Relaxed crystal structures

LiScTeSe (P3m1), relaxed in r2SCAN+rVV10:
{"group": "P3m1", "cell": {"a": 4.064, "c": 7.052}, "sites": [["Li", "1a", 0, 0, 0], ["Sc", "1b", "1/3", "2/3", 0.4614], ["Te", "1c", "2/3", "1/3", 0.2041], ["Se", "1a", 0, 0, 0.648]]}

RbScO2 (R-3m), relaxed in r2SCAN+rVV10:
{"group": "R-3m", "cell": {"a": 3.238, "c": 19.126}, "sites": [["Rb", "3a", 0, 0, 0], ["Sc", "3b", 0, 0, 0.5], ["O", "6c", 0, 0, 0.2229]]}

LiScSeS (P3m1), relaxed in r2SCAN+rVV10:
{"group": "P3m1", "cell": {"a": 3.819, "c": 6.579}, "sites": [["Li", "1a", 0, 0, 0], ["Sc", "1b", "1/3", "2/3", 0.4457], ["Se", "1c", "2/3", "1/3", 0.1945], ["S", "1a", 0, 0, 0.6401]]}

LiScO2 (I41/amd), relaxed in r2SCAN+rVV10:
{"group": "I4_1/amd", "origin": 2, "cell": {"a": 4.178, "c": 9.194}, "sites": [["Li", "4a", 0, 0.75, 0.125], ["Sc", "4b", 0, 0.25, 0.375], ["O", "8e", 0, 0.25, 0.1447]]}

ScO(OH) (Pnma), relaxed in r2SCAN+rVV10:
{"group": "Pnma", "cell": {"a": 10.279, "b": 3.205, "c": 4.752}, "sites": [["Sc", "4c", 0.145, 0.25, 0.068], ["O", "4c", 0.3051, 0.25, 0.8122], ["O", "4c", 0.4416, 0.25, 0.3064], ["H", "4c", 0.4103, 0.25, 0.1104]]}
